Relaxed surfaces of In2SiSe4 (I222)

Miller indices refer to the conventional cell with roughly a = 8.0 Å, b = 7.5 Å, c = 6.7 Å. A slab's termination, or an adsorbate's site, needn't be the most stable one. Unless it was free, the lattice is the bulk crystal's, which may come from another functional.

A (010) slab (8 In, 16 Se and 4 Si atoms), relaxed in r2SCAN+rVV10:
28
Lattice="6.434 0 0 0 7.9735 0 0 0 28.7523" pbc="T T F"
Se 5.078 2.701 7.164
Se 1.356 5.273 7.164
In 3.217 3.987 8.396
Si 0 3.987 8.477
In 0 0 8.604
Se 1.403 2.704 9.787
Se 5.031 5.269 9.787
Se 4.619 1.271 11.098
Se 1.815 6.703 11.098
In 3.217 3.987 12.34
Si 3.217 0 12.409
In 0 0 12.468
Se 1.854 1.29 13.734
Se 4.58 6.683 13.734
Se 5.071 2.697 15.018
Se 1.363 5.277 15.018
Si 0 3.987 16.344
In 3.217 3.987 16.284
In 0 0 16.412
Se 1.402 2.716 17.654
Se 5.032 5.258 17.654
Se 4.62 1.283 18.966
Se 1.814 6.691 18.966
In 3.217 3.987 20.148
Si 3.217 0 20.275
In 0 0 20.356
Se 1.861 1.286 21.588
Se 4.573 6.688 21.588

A (130) slab (10 In, 20 Se and 5 Si atoms), relaxed in r2SCAN+rVV10 with the first 12 atoms held:
35
Lattice="6.434 0 0 -3.217 12.588 0 0 0 27.5891" pbc="T T F"
Se 4.598 2.03 12.143
Se 1.836 10.428 12.161
In 3.217 5.012 12.551
Se -1.381 12.184 12.941
Se -1.836 7.994 12.96
In 0 1.224 13.795
Si 3.217 1.224 13.795
Se 1.836 2.852 14.648
Se 1.381 7.042 14.629
In 0 10.024 15.038
Se 4.598 0.418 15.446
Se 5.053 4.608 15.428
Se 1.427 4.628 7.085
In 0.252 7.398 7.807
Se 5.113 2.193 7.89
Si 0.065 3.787 8.733
In 3.286 3.813 8.707
Se -1.293 5.464 9.563
Se -1.809 9.588 9.637
In 0.028 0.048 10.253
Se 1.462 2.987 10.367
Se 1.827 7.181 10.45
Si 3.245 8.82 11.3
In -0.006 8.805 11.364
Si 0.019 6.214 16.288
In 3.226 6.293 16.347
Se -1.848 12.131 17.043
Se -1.328 7.867 17.115
In -0.088 2.302 17.562
Se 1.753 9.667 17.732
Se 1.39 5.385 17.903
Si 3.17 11.226 18.647
In -0.053 11.227 18.773
Se 5.029 0.257 19.56
Se -1.932 10.346 20.25
